Relaxed structures from a DFT study of H2 adsorbed on Ru(0001) precovered with 1.3 dmpd per nm²

They can include metastable forms and reference structures, such as a clean host or a free molecule. Learned potentials proposed many of the starting structures, and made any amorphous part.

A slab (C14H24Ru100), relaxed in rev-vdW-DF2 with the first 50 atoms held:
138
Lattice="13.5531 0 0 -6.7765 11.7373 0 0 0 25" pbc="T T F"
Ru 0 1.565 6
Ru 2.711 1.565 6
Ru 5.421 1.565 6
Ru 8.132 1.565 6
Ru 10.842 1.565 6
Ru -1.355 3.912 6
Ru 1.355 3.912 6
Ru 4.066 3.912 6
Ru 6.777 3.912 6
Ru 9.487 3.912 6
Ru -2.711 6.26 6
Ru 0 6.26 6
Ru 2.711 6.26 6
Ru 5.421 6.26 6
Ru 8.132 6.26 6
Ru -4.066 8.607 6
Ru -1.355 8.607 6
Ru 1.355 8.607 6
Ru 4.066 8.607 6
Ru 6.776 8.607 6
Ru -5.421 10.955 6
Ru -2.711 10.955 6
Ru 0 10.955 6
Ru 2.711 10.955 6
Ru 5.421 10.955 6
Ru 1.355 0.782 8.138
Ru 4.066 0.782 8.138
Ru 6.777 0.782 8.138
Ru 9.487 0.782 8.138
Ru 12.198 0.782 8.138
Ru 0 3.13 8.138
Ru 2.711 3.13 8.138
Ru 5.421 3.13 8.138
Ru 8.132 3.13 8.138
Ru 10.843 3.13 8.138
Ru -1.355 5.477 8.138
Ru 1.355 5.477 8.138
Ru 4.066 5.477 8.138
Ru 6.777 5.477 8.138
Ru 9.487 5.477 8.138
Ru -2.711 7.825 8.138
Ru 0 7.825 8.138
Ru 2.711 7.825 8.138
Ru 5.421 7.825 8.138
Ru 8.132 7.825 8.138
Ru -4.066 10.172 8.138
Ru -1.355 10.172 8.138
Ru 1.355 10.172 8.138
Ru 4.066 10.172 8.138
Ru 6.777 10.172 8.138
Ru 4.072 3.917 10.229
Ru -2.706 10.952 10.247
Ru -0.009 1.565 10.267
Ru 2.714 1.574 10.265
Ru 5.41 1.557 10.276
Ru 8.127 1.557 10.276
Ru 10.844 1.561 10.27
Ru -1.363 3.914 10.279
Ru 1.358 3.903 10.275
Ru 6.785 3.916 10.276
Ru 9.482 3.914 10.264
Ru -2.706 6.252 10.255
Ru -0.003 6.26 10.291
Ru 2.713 6.255 10.274
Ru 5.416 6.262 10.282
Ru 8.13 6.262 10.279
Ru -4.068 8.606 10.272
Ru -1.347 8.608 10.278
Ru 1.357 8.604 10.276
Ru 4.066 8.608 10.275
Ru 6.771 8.605 10.273
Ru -0.004 10.945 10.277
Ru 2.714 10.948 10.283
Ru 5.419 10.949 10.279
Ru -5.422 10.953 10.283
Ru 1.304 0.786 12.343
Ru 6.796 0.766 12.323
Ru 12.236 0.757 12.335
Ru 0.001 3.12 12.325
Ru 5.448 3.132 12.341
Ru 8.101 3.093 12.342
Ru 1.325 5.482 12.33
Ru 6.748 5.491 12.324
Ru -2.702 7.81 12.343
Ru 0.016 7.826 12.34
Ru 2.71 7.824 12.338
Ru 5.414 7.815 12.336
Ru 1.36 10.169 12.338
Ru 4.074 10.161 12.343
Ru 6.769 10.168 12.336
Ru 9.479 0.743 12.352
Ru 2.694 3.146 12.432
Ru 10.844 3.091 12.418
Ru -1.3 5.473 12.351
Ru 4.064 5.502 12.355
Ru 9.438 5.502 12.448
Ru 8.117 7.855 12.355
Ru -1.318 10.137 12.362
Ru -4.088 10.169 12.354
Ru 4.096 0.749 12.475
C 9.523 2.498 14.14
C 4.04 3.711 14.114
C -4.002 7.004 14.123
C -2.737 10.941 14.093
H 8.489 2.953 14.285
H 5.088 3.263 14.254
H -2.993 7.49 14.345
H -3.734 10.43 14.335
C 2.997 1.418 14.384
C 10.601 4.775 14.373
H -1.902 10.274 14.445
H 2.013 0.91 14.542
C 10.658 3.323 14.544
H -1.969 5.283 14.533
H 8.739 7.661 14.517
C 4.166 0.583 14.584
H 9.513 1.479 14.583
C 2.924 2.874 14.551
H 4.05 4.732 14.554
C 9.431 5.608 14.568
H 6.253 0.501 15.146
H 7.345 5.671 15.141
H 11.91 1.703 15.256
H 1.682 4.477 15.319
H -0.931 3.334 15.41
C 5.298 0.905 15.525
H 0.998 2.837 15.498
C 11.689 2.758 15.482
C 1.925 3.425 15.533
C 8.307 5.282 15.52
H 5.421 1.982 15.695
H 8.196 4.209 15.71
H 5.098 0.435 16.505
H 11.33 2.825 16.527
H 8.508 5.771 16.491
H 2.326 3.36 16.563
H -3.528 7.882 18.03
H -4.154 7.714 18.409
